Relaxed point defects in Mg2ZnSeS2 (Cmc21)

Each is one defect in a periodic cell, named by the atoms that it adds and removes. Nearby atoms may have rearranged, and its site needn't be the most stable one. Unless it was free, the lattice is the bulk crystal's, which may come from another functional.

One Zn vacancy (Mg16S16Se8Zn7), relaxed in r2SCAN:
47
Lattice="0 6.9709 -6.5319 0 6.9709 6.5319 11.9913 0 0" pbc="T T T"
Se 5.996 8.035 -4.216
S 4.06 4.574 -4.075
S 7.935 4.575 -4.078
Se 0.001 4.546 -4.027
S 2.003 8.141 -3.982
S 9.989 8.143 -3.987
Zn 5.998 5.716 -3.393
Mg 2.148 5.885 -3.346
Mg 9.846 5.887 -3.349
Mg 3.96 9.285 -3.305
Mg 8.032 9.287 -3.308
Se -0.001 9.816 -1.108
Zn 0 4.69 -0.967
Se 0 2.323 -0.924
S 1.969 5.823 -0.852
S 10.023 5.823 -0.854
Se 5.995 5.89 -0.925
Se 5.996 12.871 -0.941
S 4.027 2.337 -0.848
S 7.961 2.337 -0.849
S 4.073 9.331 -0.831
S 7.918 9.331 -0.834
S 2.008 12.892 -0.67
S 9.985 12.892 -0.674
Mg 2.049 8.184 -0.202
Mg 9.942 8.184 -0.204
Zn 5.994 1.252 -0.139
Zn 5.996 8.199 -0.095
Mg 3.962 4.628 -0.005
Mg 8.03 4.628 -0.007
Mg 3.986 11.625 0.023
Mg 8.007 11.625 0.02
Zn 0.001 11.979 0.093
Mg 2.102 1.234 0.186
Mg 9.888 1.234 0.181
S 1.901 8.012 2.319
S 10.092 8.013 2.315
Se 5.996 8.043 2.352
S 4.008 4.661 2.452
S 7.985 4.662 2.45
Zn 5.997 5.723 3.13
Zn 0.001 9.106 3.132
Mg 3.892 9.229 3.226
Mg 8.101 9.229 3.224
Se 0.003 3.97 3.269
Mg 2.014 5.74 3.42
Mg 9.982 5.74 3.417

One Zn vacancy (Mg16S16Se8Zn7, charge +2), relaxed in r2SCAN:
47
Lattice="0 6.9709 -6.5319 0 6.9709 6.5319 11.9913 0 0" pbc="T T T"
Se 5.999 8.114 -4.24
Se 0.004 4.645 -4.127
S 4.08 4.711 -4.109
S 7.924 4.714 -4.098
S 2.205 8.149 -4.132
S 9.795 8.159 -4.108
Zn 6 5.827 -3.385
Mg 2.123 5.872 -3.303
Mg 9.881 5.874 -3.293
Se 0.002 8.732 -3.166
Mg 4.069 9.401 -3.231
Mg 7.922 9.41 -3.22
S 4.063 2.344 -0.897
S 7.931 2.348 -0.887
Se 11.989 2.402 -0.858
Se 5.997 5.943 -0.943
Zn 0.008 4.768 -0.77
S 1.986 5.845 -0.834
S 10.017 5.842 -0.825
S 4.041 9.336 -0.808
S 7.945 9.34 -0.799
Se 11.983 9.452 -0.758
S 1.967 12.823 -0.792
S 10.022 12.83 -0.774
Zn 5.995 1.255 -0.159
Mg 3.993 4.632 -0.083
Mg 8.005 4.636 -0.075
Zn 5.992 8.239 -0.117
Zn 0 11.822 -0.06
Mg 2.115 1.217 -0.035
Mg 9.876 1.223 -0.014
Mg 2.099 8.132 0.008
Mg 9.883 8.13 0.014
Mg 3.991 11.635 0.004
Mg 8 11.638 0.016
Se 5.997 8.086 2.322
S 4.041 4.681 2.376
S 7.954 4.687 2.383
S 1.948 8.214 2.447
S 10.035 8.216 2.453
Zn 5.994 5.772 3.082
Zn 11.987 9.271 3.2
Mg 3.991 9.404 3.197
Mg 7.997 9.409 3.209
Mg 2.49 6.121 3.432
Mg 9.487 6.133 3.455
Se 5.996 5.914 5.542

One Zn vacancy (Mg16S16Se8Zn7, charge +4), loosely relaxed in r2SCAN:
47
Lattice="0 6.9709 -6.5319 0 6.9709 6.5319 11.9913 0 0" pbc="T T T"
Se 6.601 7.915 -4.391
S 8.898 7.978 -4.26
Se 11.929 4.663 -4.182
S 7.9 4.572 -4.103
S 4.046 4.832 -4.061
S 2.016 8.181 -3.955
Zn 6.063 5.674 -3.31
Mg 9.778 5.794 -3.303
Se 0.161 9.251 -3.3
Mg 2.009 5.788 -3.2
Mg 3.876 9.564 -3.112
Mg 7.874 9.764 -2.984
S 7.941 2.364 -1.027
Se 6.031 12.818 -1.009
S 10.021 5.834 -0.882
Se 5.998 5.948 -0.925
Se 0.119 9.394 -0.926
S 4.064 2.292 -0.76
Se 11.926 2.376 -0.788
S 1.958 5.794 -0.755
S 4.09 9.327 -0.779
S 2.014 12.82 -0.774
S 10.061 12.765 -0.826
Zn 11.963 4.737 -0.667
S 7.979 9.329 -0.685
Zn 6.08 1.212 -0.379
Mg 9.771 1.152 -0.104
Mg 4.007 4.621 -0.067
Mg 8.018 4.622 -0.144
Mg 9.957 8.094 -0.052
Zn 6.021 8.214 -0.059
Zn 0.057 11.811 -0.107
Mg 2.046 1.196 -0.015
Mg 4.02 11.636 0.044
Mg 8.042 11.645 0.045
Mg 2.2 8.072 0.078
S 7.981 4.796 2.315
S 4.067 4.701 2.38
Se 5.913 8.109 2.353
S 10.136 8.177 2.372
S 1.973 8.305 2.492
Zn 6.017 5.823 3.074
Mg 8.047 9.268 3.083
Zn 11.977 9.301 3.23
Mg 3.992 9.493 3.298
Mg 9.641 6.104 3.383
Mg 2.531 6.192 3.447

One Zn vacancy (Mg16S16Se8Zn7, charge +1, atomic moments summing to 0.6 μB), loosely relaxed in r2SCAN:
47
Lattice="0 6.9709 -6.5319 0 6.9709 6.5319 11.9913 0 0" pbc="T T T"
Se 5.997 8.011 -4.229
S 4.051 4.597 -4.083
S 7.954 4.602 -4.083
S 2.089 8.158 -4.075
Se 11.99 4.564 -4.015
S 9.925 8.185 -4.041
Zn 6.002 5.689 -3.378
Mg 2.138 5.879 -3.324
Mg 9.859 5.899 -3.32
Mg 4.015 9.346 -3.277
Mg 7.978 9.348 -3.272
Se -0.001 9.731 -0.975
Se 5.992 12.872 -0.954
S 4.049 2.345 -0.875
S 7.938 2.342 -0.869
Se 11.98 2.359 -0.915
Zn 11.99 4.73 -0.938
Se 5.996 5.904 -0.931
S 1.976 5.839 -0.849
S 10.012 5.837 -0.847
S 4.059 9.332 -0.826
S 7.922 9.335 -0.822
S 1.982 12.864 -0.701
S 10 12.869 -0.704
Zn 5.99 1.244 -0.158
Mg 2.078 8.162 -0.107
Zn 5.992 8.205 -0.105
Mg 9.907 8.162 -0.119
Mg 3.976 4.629 -0.033
Mg 8.016 4.626 -0.028
Mg 3.988 11.629 0.017
Mg 8 11.632 0.016
Mg 2.106 1.24 0.056
Mg 9.87 1.234 0.09
Zn 11.982 11.979 0.113
Se 5.999 8.07 2.332
S 4.033 4.674 2.424
S 7.971 4.674 2.429
S 1.898 7.997 2.37
S 10.091 7.994 2.36
Zn 6.002 5.769 3.123
Zn 11.984 9.111 3.144
Mg 3.903 9.245 3.21
Mg 8.096 9.247 3.214
Se 0.019 3.744 3.373
Mg 2.059 5.713 3.401
Mg 9.95 5.71 3.4

One Zn vacancy (Mg16S16Se8Zn7, charge +3, atomic moments summing to 0.6 μB), relaxed in r2SCAN:
47
Lattice="0 6.9709 -6.5319 0 6.9709 6.5319 11.9913 0 0" pbc="T T T"
Se 5.996 8.104 -4.255
Se 0.002 4.614 -4.174
S 4.079 4.728 -4.105
S 7.915 4.728 -4.103
S 2.056 8.17 -4.048
S 9.937 8.171 -4.046
Zn 5.997 5.833 -3.364
Mg 2.104 5.798 -3.282
Mg 9.892 5.798 -3.281
Se 0 9.112 -3.281
Mg 4.081 9.409 -3.217
Mg 7.91 9.41 -3.216
Se 5.997 12.87 -1.001
S 4.051 2.328 -0.875
S 7.942 2.328 -0.874
Se 0 2.406 -0.857
Se 5.996 5.929 -0.935
Se 11.99 9.419 -0.854
S 1.976 5.831 -0.831
S 10.016 5.83 -0.831
S 4.051 9.328 -0.807
S 7.939 9.329 -0.806
S 1.978 12.82 -0.777
S 10.015 12.82 -0.775
Zn 0.001 4.769 -0.716
Zn 5.996 1.233 -0.185
Mg 3.994 4.622 -0.075
Mg 7.997 4.622 -0.075
Zn 5.995 8.218 -0.105
Zn 0.002 11.858 -0.086
Mg 2.097 1.212 -0.036
Mg 9.895 1.212 -0.034
Mg 2.149 8.101 0.015
Mg 9.84 8.1 0.016
Mg 4.008 11.624 0.007
Mg 7.986 11.624 0.009
Se 5.997 8.084 2.331
S 4.03 4.673 2.38
S 7.96 4.673 2.38
S 1.954 8.225 2.439
S 10.038 8.224 2.44
Zn 5.995 5.765 3.077
Zn 0 9.248 3.196
Mg 3.998 9.413 3.211
Mg 7.995 9.413 3.212
Mg 2.519 6.147 3.446
Mg 9.47 6.147 3.449
